Relaxed surfaces of InTl2 (Cmmm)

Miller indices refer to the conventional cell with roughly a = 4.8 Å, b = 14.5 Å, c = 4.8 Å. A slab's termination, or an adsorbate's site, needn't be the most stable one. Unless it was free, the lattice is the bulk crystal's, which may come from another functional.

A (001) slab (6 In and 12 Tl atoms), relaxed in r2SCAN with the first 6 atoms held:
18
Lattice="4.6763 0 0 -2.3382 7.0526 0 0 0 27.5369" pbc="T T F"
Tl 0 0 12.455
In 2.338 2.461 12.455
In 0 4.591 12.455
Tl 2.338 0 15.082
Tl 0 2.355 15.082
Tl 2.338 4.698 15.082
Tl 0 0 6.937
In 2.338 2.525 7.379
In 0 4.528 7.379
Tl 2.338 0 9.674
Tl 0 2.296 9.918
Tl 2.338 4.757 9.918
Tl 0 0 17.619
In 2.338 2.484 17.726
In 0 4.568 17.726
Tl 2.338 0 20.085
Tl 0 2.352 20.351
Tl 2.338 4.701 20.351

A (001) slab (12 In and 24 Tl atoms), relaxed in r2SCAN:
36
Lattice="4.6763 0 0 0 14.1052 0 0 0 30.1642" pbc="T T F"
Tl 0 2.421 7.326
Tl 2.338 0.101 7.609
Tl 2.338 4.719 7.828
Tl 2.338 7.583 9.284
In 0 9.706 9.745
In 2.338 11.609 9.694
Tl 0 13.971 9.918
In 0 4.455 10.046
In 2.338 2.314 10.12
Tl 0 7.091 11.93
Tl 2.338 4.762 12.343
Tl 2.338 9.334 12.412
Tl 2.338 14.033 12.413
Tl 0 11.69 12.454
Tl 0 2.316 12.688
Tl 2.338 6.902 14.935
In 0 9.35 14.967
In 2.338 11.634 15.017
In 0 4.582 15.147
In 2.338 2.297 15.197
Tl 0 13.954 15.229
Tl 2.338 9.368 17.476
Tl 2.338 4.638 17.71
Tl 0 2.282 17.752
Tl 0 6.981 17.751
Tl 0 11.814 17.821
Tl 2.338 0.038 18.235
In 0 9.366 20.044
In 2.338 11.507 20.118
Tl 2.338 6.919 20.247
In 2.338 2.654 20.42
In 0 4.557 20.47
Tl 0 0.531 20.881
Tl 0 11.771 22.337
Tl 0 7.153 22.555
Tl 2.338 9.474 22.838
